Relaxed surfaces of Cu3Te2BaAu (P4/nmm)

Miller indices refer to the conventional cell with roughly a = 4.2 Å, c = 16.8 Å. A slab's termination, or an adsorbate's site, needn't be the most stable one. Unless it was free, the lattice is the bulk crystal's, which may come from another functional.

A (001) slab (4 Au, 4 Ba, 12 Cu and 8 Te atoms), relaxed in PBEsol with the first 14 atoms held:
28
Lattice="5.9213 0 0 0 5.9213 0 0 0 32.9756" pbc="T T F"
Au 1.48 0 12.963
Au 4.441 2.961 12.963
Au 4.441 0 13.087
Au 1.48 2.961 13.087
Cu 0 1.48 14.686
Cu 2.961 1.48 14.686
Cu 0 4.441 14.686
Cu 2.961 4.441 14.686
Te 1.48 0 16.272
Te 4.441 2.961 16.272
Ba 4.441 0 18.15
Ba 1.48 2.961 18.15
Te 1.48 0 20.034
Te 4.441 2.961 20.034
Ba 1.48 0 8.542
Te 4.441 0 9.783
Te 1.48 2.961 9.783
Cu 2.975 1.495 11.36
Cu 5.907 1.495 11.36
Cu 2.975 4.427 11.36
Cu 5.907 4.427 11.36
Cu 0.029 1.451 21.614
Cu 2.931 1.451 21.614
Cu 0.029 4.47 21.614
Cu 2.931 4.47 21.614
Te 4.441 0 23.178
Te 1.48 2.961 23.178
Ba 4.441 2.961 24.397

A (001) slab (2 Au, 2 Ba, 6 Cu and 4 Te atoms), relaxed in PBEsol with the first 6 atoms held:
14
Lattice="4.187 0 0 0 4.187 0 0 0 31.0916" pbc="T T F"
Ba 1.047 1.047 12.942
Te 3.14 3.14 14.82
Cu 3.14 1.047 16.405
Cu 1.047 3.14 16.405
Au 1.047 1.047 18.005
Au 3.14 3.14 18.129
Te 1.047 1.047 8.017
Cu 3.14 1.047 9.514
Cu 1.047 3.14 9.514
Te 3.14 3.14 11.143
Cu 3.14 1.047 19.71
Cu 1.047 3.14 19.71
Te 1.047 1.047 21.36
Ba 3.14 3.14 22.671

A (103) slab (8 Au, 8 Ba, 24 Cu and 16 Te atoms), relaxed in PBEsol with the first 24 atoms held:
56
Lattice="4.187 0 0 0 21.2786 0 0 0 29.5903" pbc="T T F"
Au 3.14 2.557 12.224
Cu 3.14 13.246 12.26
Ba 3.14 17.277 12.615
Cu 3.14 0.03 12.969
Te 3.14 10.736 13.018
Cu 1.047 3.948 13.241
Te 1.047 14.52 13.192
Ba 1.047 7.979 13.596
Au 1.047 1.421 13.987
Cu 1.047 12.01 13.95
Te 3.14 5.228 14.177
Cu 1.047 20.073 14.659
Cu 3.14 2.712 14.931
Te 1.047 17.557 15.413
Au 3.14 0.085 15.603
Cu 3.14 10.774 15.64
Ba 3.14 14.805 15.994
Cu 3.14 18.837 16.349
Te 3.14 8.264 16.398
Cu 1.047 1.476 16.621
Te 1.047 12.049 16.572
Ba 1.047 5.508 16.975
Cu 1.047 9.539 17.33
Au 1.047 20.228 17.366
Cu 1.047 3.696 8.232
Te 1.047 1.158 8.432
Au 3.14 4.929 9.034
Ba 3.14 19.985 9.405
Te 3.14 13.146 9.538
Cu 3.14 2.325 9.566
Cu 3.14 15.657 9.636
Te 1.047 17.049 9.648
Cu 1.047 6.299 10.011
Ba 1.047 10.675 10.369
Te 3.14 7.742 10.556
Cu 1.047 14.389 10.571
Au 1.047 3.825 10.735
Cu 1.047 1.23 11.111
Cu 3.14 5.273 11.618
Te 1.047 20.043 12.062
Te 3.14 2.742 17.528
Cu 1.047 17.512 17.972
Cu 3.14 0.276 18.479
Au 3.14 18.959 18.855
Cu 3.14 8.395 19.019
Te 1.047 15.043 19.034
Ba 3.14 12.11 19.221
Cu 3.14 16.486 19.579
Te 3.14 5.736 19.942
Cu 1.047 7.128 19.954
Cu 1.047 20.459 20.025
Te 1.047 9.638 20.052
Ba 1.047 2.799 20.185
Au 1.047 17.856 20.557
Te 3.14 0.348 21.159
Cu 3.14 19.088 21.358

A (102) slab (6 Au, 6 Ba, 18 Cu and 12 Te atoms), relaxed in PBEsol with the first 18 atoms held:
42
Lattice="4.187 0 0 0 19.1083 0 0 0 28.0548" pbc="T T F"
Te 1.047 2.507 11.663
Cu 1.047 7.837 11.933
Cu 3.14 3.932 12.358
Te 3.14 9.262 12.628
Ba 3.14 19.01 12.722
Au 1.047 5.481 13.114
Cu 3.14 14.98 13.087
Cu 3.14 6.919 13.815
Te 1.047 16.399 13.778
Cu 1.047 3.015 14.24
Te 3.14 12.643 14.276
Au 3.14 4.452 14.941
Cu 1.047 14.062 14.968
Ba 1.047 10.032 15.332
Te 1.047 0.672 15.427
Cu 1.047 6.002 15.696
Cu 3.14 2.097 16.122
Te 3.14 7.427 16.391
Te 1.047 4.582 7.75
Cu 3.14 5.701 8.739
Ba 3.14 2.217 9.026
Au 1.047 7.215 9.406
Te 1.047 18.3 9.845
Cu 3.14 16.921 10.068
Cu 3.14 8.44 10.19
Cu 1.047 4.763 10.389
Te 3.14 14.429 10.438
Cu 1.047 15.853 11.19
Au 3.14 6.167 11.264
Ba 1.047 12.108 11.655
Ba 3.14 16.934 16.4
Au 1.047 3.766 16.791
Cu 3.14 13.189 16.865
Te 1.047 14.613 17.617
Cu 3.14 5.171 17.666
Cu 1.047 1.494 17.865
Cu 1.047 12.121 17.986
Te 3.14 10.742 18.209
Au 3.14 2.719 18.649
Ba 1.047 7.717 19.029
Cu 1.047 4.233 19.316
Te 3.14 5.352 20.305

A (105) slab (8 Au, 8 Ba, 24 Cu and 16 Te atoms), relaxed in PBEsol with the first 21 atoms held:
56
Lattice="4.187 0 0 0 27.0789 0 0 0 26.4662" pbc="T T F"
Cu 1.047 10.547 11.84
Te 1.047 24.034 11.776
Cu 1.047 5.202 11.927
Au 1.047 7.914 11.932
Cu 1.047 21.414 11.884
Ba 3.14 26.848 11.905
Te 1.047 2.578 12.029
Te 3.14 11.553 13.066
Au 3.14 6.217 13.163
Cu 3.14 8.929 13.168
Ba 1.047 14.362 13.19
Cu 3.14 19.796 13.211
Cu 3.14 3.584 13.255
Te 3.14 17.176 13.319
Te 1.047 20.797 14.432
Cu 1.047 7.31 14.496
Cu 1.047 18.177 14.539
Cu 1.047 1.966 14.583
Au 1.047 4.677 14.587
Ba 3.14 23.611 14.561
Te 1.047 26.42 14.685
Te 3.14 23.701 7.91
Cu 3.14 26.086 8.6
Te 1.047 0.391 8.965
Cu 1.047 24.605 9.153
Te 1.047 5.829 9.257
Ba 3.14 3.184 9.437
Cu 1.047 8.343 9.411
Au 1.047 10.968 9.38
Cu 1.047 13.462 9.927
Te 3.14 14.839 10.249
Cu 3.14 12.156 10.366
Cu 3.14 23.221 10.403
Au 3.14 9.413 10.451
Cu 3.14 6.757 10.554
Te 3.14 20.526 10.634
Ba 1.047 17.921 10.767
Cu 3.14 0.561 15.539
Ba 1.047 11.085 15.599
Au 3.14 3.107 15.762
Te 3.14 8.39 15.832
Cu 3.14 5.702 15.921
Cu 3.14 16.644 15.888
Te 3.14 13.818 16.186
Cu 1.047 15.168 16.489
Ba 3.14 20.2 16.985
Au 1.047 1.374 17.174
Cu 1.047 4.029 17.207
Te 1.047 17.572 17.192
Cu 1.047 25.566 17.24
Te 1.047 22.954 17.68
Cu 3.14 24.313 17.832
Au 3.14 26.838 18.003
Ba 1.047 7.216 18.12
Cu 3.14 2.347 18.239
Te 3.14 4.816 18.667
